Relaxed structures from a DFT study of CH3OH adsorbed on Rh(111) precovered with 7.0 Cl per nm²

They can include metastable forms and reference structures, such as a clean host or a free molecule. Learned potentials proposed many of the starting structures, and made any amorphous part.

A slab (CCl7H4ORh64), relaxed in rev-vdW-DF2 with the first 32 atoms held:
77
Lattice="10.7803 0 0 -5.3901 9.336 0 0 0 25" pbc="T T F"
Rh 0 1.556 6
Rh 2.695 1.556 6
Rh 5.39 1.556 6
Rh 8.085 1.556 6
Rh -1.347 3.89 6
Rh 1.347 3.89 6
Rh 4.043 3.89 6
Rh 6.738 3.89 6
Rh -2.695 6.224 6
Rh 0 6.224 6
Rh 2.695 6.224 6
Rh 5.39 6.224 6
Rh -4.043 8.558 6
Rh -1.348 8.558 6
Rh 1.348 8.558 6
Rh 4.043 8.558 6
Rh 1.347 0.778 8.2
Rh 4.043 0.778 8.2
Rh 6.738 0.778 8.2
Rh 9.433 0.778 8.2
Rh 0 3.112 8.2
Rh 2.695 3.112 8.2
Rh 5.39 3.112 8.2
Rh 8.085 3.112 8.2
Rh -1.347 5.446 8.2
Rh 1.347 5.446 8.2
Rh 4.043 5.446 8.2
Rh 6.738 5.446 8.2
Rh -2.695 7.78 8.2
Rh 0 7.78 8.2
Rh 2.695 7.78 8.2
Rh 5.39 7.78 8.2
Rh 0 0.001 10.38
Rh 5.394 0.012 10.395
Rh 8.082 -0.001 10.353
Rh -1.338 2.347 10.364
Rh 1.345 2.333 10.412
Rh 4.022 2.328 10.38
Rh 6.739 2.334 10.378
Rh 0.011 4.681 10.406
Rh 2.698 4.665 10.422
Rh 5.383 4.671 10.382
Rh 8.073 4.662 10.359
Rh -4.037 7.003 10.365
Rh -1.358 7.007 10.355
Rh 1.337 6.997 10.352
Rh 4.044 7.002 10.353
Rh -2.702 9.331 10.405
Rh 5.395 1.539 12.547
Rh -0.01 1.577 12.549
Rh 8.101 1.565 12.55
Rh -1.349 3.904 12.529
Rh 6.744 3.891 12.532
Rh -2.697 6.197 12.529
Rh -0.014 6.244 12.549
Rh 2.692 6.202 12.542
Rh 5.402 6.225 12.549
Rh -1.356 8.566 12.54
Rh 1.346 8.59 12.52
Rh 4.05 8.554 12.491
Rh 2.674 1.526 12.587
Rh 1.346 3.922 12.607
Rh 4.013 3.905 12.556
Rh -4.035 8.531 12.558
Cl 5.297 3.065 14.417
Cl 2.706 7.716 14.391
Cl 9.451 1.445 14.535
Cl -2.33 4.767 14.512
Cl 6.059 7.359 14.548
Cl -0.587 7.578 14.535
O 1.148 3.769 14.763
Cl 2.523 1.153 14.895
H 1.539 2.865 14.953
H 2.753 4.856 15.596
H 1.134 5.639 15.622
C 1.675 4.695 15.741
H 1.483 4.278 16.74

A slab (CCl7H4ORh64), relaxed in rev-vdW-DF2 with the first 32 atoms held:
77
Lattice="10.7803 0 0 -5.3901 9.336 0 0 0 25" pbc="T T F"
Rh 0 1.556 6
Rh 2.695 1.556 6
Rh 5.39 1.556 6
Rh 8.085 1.556 6
Rh -1.347 3.89 6
Rh 1.347 3.89 6
Rh 4.043 3.89 6
Rh 6.738 3.89 6
Rh -2.695 6.224 6
Rh 0 6.224 6
Rh 2.695 6.224 6
Rh 5.39 6.224 6
Rh -4.043 8.558 6
Rh -1.348 8.558 6
Rh 1.348 8.558 6
Rh 4.043 8.558 6
Rh 1.347 0.778 8.2
Rh 4.043 0.778 8.2
Rh 6.738 0.778 8.2
Rh 9.433 0.778 8.2
Rh 0 3.112 8.2
Rh 2.695 3.112 8.2
Rh 5.39 3.112 8.2
Rh 8.085 3.112 8.2
Rh -1.347 5.446 8.2
Rh 1.347 5.446 8.2
Rh 4.043 5.446 8.2
Rh 6.738 5.446 8.2
Rh -2.695 7.78 8.2
Rh 0 7.78 8.2
Rh 2.695 7.78 8.2
Rh 5.39 7.78 8.2
Rh 2.701 0.004 10.406
Rh 5.391 0.001 10.394
Rh 10.767 0.014 10.385
Rh 1.356 2.333 10.376
Rh 4.04 2.333 10.426
Rh 6.728 2.349 10.37
Rh 9.424 2.329 10.374
Rh -2.69 4.663 10.364
Rh 0.002 4.678 10.366
Rh 2.683 4.668 10.404
Rh 5.377 4.669 10.362
Rh -4.045 7.009 10.354
Rh -1.366 7.001 10.361
Rh 1.345 7.003 10.354
Rh 4.05 6.998 10.379
Rh 2.697 9.333 10.374
Rh -0.013 1.553 12.536
Rh -1.359 3.897 12.516
Rh 1.35 3.914 12.54
Rh 6.731 3.888 12.52
Rh -2.692 6.229 12.51
Rh -0.032 6.228 12.542
Rh 2.679 6.209 12.54
Rh 5.382 6.223 12.514
Rh -4.046 8.579 12.544
Rh 1.343 8.552 12.506
Rh 2.732 1.528 12.603
Rh 5.396 1.569 12.575
Rh 8.06 1.579 12.559
Rh 4.009 3.912 12.587
Rh -1.361 8.541 12.563
Rh 4.071 8.583 12.575
Cl -0.071 3.261 14.415
Cl 6.765 5.47 14.395
Cl 2.463 7.629 14.443
Cl -0.851 7.263 14.542
Cl 6.741 1.668 14.559
Cl 5.6 8.864 14.58
O 2.578 1.618 14.774
Cl 3.763 4.276 14.896
H 2.908 2.549 14.953
H 4.276 0.715 15.64
H -2.637 9.093 15.638
C 3.184 0.754 15.761
H 2.925 1.148 16.755

A slab (CCl7H4ORh64), relaxed in rev-vdW-DF2 with the first 32 atoms held:
77
Lattice="10.7803 0 0 -5.3901 9.336 0 0 0 25" pbc="T T F"
Rh 0 1.556 6
Rh 2.695 1.556 6
Rh 5.39 1.556 6
Rh 8.085 1.556 6
Rh -1.347 3.89 6
Rh 1.347 3.89 6
Rh 4.043 3.89 6
Rh 6.738 3.89 6
Rh -2.695 6.224 6
Rh 0 6.224 6
Rh 2.695 6.224 6
Rh 5.39 6.224 6
Rh -4.043 8.558 6
Rh -1.348 8.558 6
Rh 1.348 8.558 6
Rh 4.043 8.558 6
Rh 1.347 0.778 8.2
Rh 4.043 0.778 8.2
Rh 6.738 0.778 8.2
Rh 9.433 0.778 8.2
Rh 0 3.112 8.2
Rh 2.695 3.112 8.2
Rh 5.39 3.112 8.2
Rh 8.085 3.112 8.2
Rh -1.347 5.446 8.2
Rh 1.347 5.446 8.2
Rh 4.043 5.446 8.2
Rh 6.738 5.446 8.2
Rh -2.695 7.78 8.2
Rh 0 7.78 8.2
Rh 2.695 7.78 8.2
Rh 5.39 7.78 8.2
Rh 2.695 0.004 10.356
Rh -1.344 2.329 10.376
Rh 1.341 2.347 10.373
Rh 4.045 2.332 10.396
Rh 6.739 2.329 10.393
Rh -0.007 4.663 10.37
Rh 2.711 4.665 10.38
Rh 5.392 4.664 10.414
Rh 8.076 4.68 10.367
Rh -1.339 6.997 10.369
Rh 1.356 7.007 10.365
Rh 4.039 6.996 10.42
Rh 6.725 7.003 10.367
Rh -5.382 9.329 10.382
Rh -0.019 9.333 10.364
Rh 2.692 9.333 10.357
Rh 8.089 1.535 12.515
Rh 0.028 1.581 12.55
Rh 2.683 1.578 12.545
Rh 1.337 3.89 12.528
Rh -2.701 6.215 12.514
Rh -0.005 6.226 12.519
Rh -4.062 8.548 12.519
Rh -1.341 8.56 12.525
Rh 1.316 8.562 12.544
Rh 5.373 1.545 12.554
Rh -1.367 3.906 12.554
Rh 4.071 3.862 12.586
Rh 6.753 3.898 12.559
Rh 2.706 6.244 12.552
Rh 5.359 6.245 12.604
Rh 4.027 8.551 12.557
Cl 1.304 5.559 14.416
Cl -2.737 7.732 14.405
Cl 5.697 0.199 14.519
Cl 8.985 0.495 14.507
Cl 1.403 1.709 14.545
Cl 8.107 3.932 14.548
O 5.501 6.134 14.774
Cl 4.194 3.536 14.904
H 5.128 5.221 14.961
H 5.417 8.019 15.602
H 3.862 7.118 15.661
C 4.955 7.039 15.757
H 5.222 6.658 16.754

A slab (CCl7H4ORh64), relaxed in rev-vdW-DF2 with the first 32 atoms held:
77
Lattice="10.7803 0 0 -5.3901 9.336 0 0 0 25" pbc="T T F"
Rh 0 1.556 6
Rh 2.695 1.556 6
Rh 5.39 1.556 6
Rh 8.085 1.556 6
Rh -1.347 3.89 6
Rh 1.347 3.89 6
Rh 4.043 3.89 6
Rh 6.738 3.89 6
Rh -2.695 6.224 6
Rh 0 6.224 6
Rh 2.695 6.224 6
Rh 5.39 6.224 6
Rh -4.043 8.558 6
Rh -1.348 8.558 6
Rh 1.348 8.558 6
Rh 4.043 8.558 6
Rh 1.347 0.778 8.2
Rh 4.043 0.778 8.2
Rh 6.738 0.778 8.2
Rh 9.433 0.778 8.2
Rh 0 3.112 8.2
Rh 2.695 3.112 8.2
Rh 5.39 3.112 8.2
Rh 8.085 3.112 8.2
Rh -1.347 5.446 8.2
Rh 1.347 5.446 8.2
Rh 4.043 5.446 8.2
Rh 6.738 5.446 8.2
Rh -2.695 7.78 8.2
Rh 0 7.78 8.2
Rh 2.695 7.78 8.2
Rh 5.39 7.78 8.2
Rh 2.691 0.008 10.417
Rh 5.394 0.006 10.397
Rh 8.085 0.001 10.359
Rh -1.348 2.347 10.365
Rh 1.338 2.321 10.369
Rh 4.048 2.327 10.36
Rh 6.744 2.327 10.371
Rh 0.005 4.668 10.363
Rh 2.701 4.679 10.367
Rh 5.381 4.662 10.387
Rh 8.07 4.672 10.373
Rh -1.363 7.02 10.37
Rh 1.328 7.003 10.369
Rh 4.051 7.005 10.369
Rh 6.739 6.997 10.417
Rh 5.391 9.32 10.408
Rh 2.682 1.549 12.541
Rh 8.117 1.569 12.537
Rh -1.34 3.89 12.515
Rh 1.338 3.906 12.519
Rh 4.039 3.915 12.516
Rh 6.736 3.873 12.547
Rh -2.717 6.237 12.542
Rh 0.003 6.226 12.525
Rh 2.68 6.214 12.525
Rh 4.061 8.54 12.526
Rh 1.324 8.565 12.534
Rh 5.43 1.547 12.559
Rh -0.004 1.566 12.553
Rh 5.396 6.2 12.59
Rh -4.042 8.575 12.611
Rh -1.338 8.588 12.568
Cl 2.61 3.17 14.403
Cl -1.354 5.449 14.399
Cl 2.63 7.747 14.386
Cl 9.507 1.635 14.546
Cl 6.133 2.709 14.537
O -3.997 8.407 14.755
Cl -0.852 8.873 14.793
Cl 5.309 5.91 14.914
H 6.259 7.588 14.993
H 1.993 0.861 15.578
C -3.974 9.316 15.872
H 0.395 0.271 16.154
H -3.467 8.817 16.711
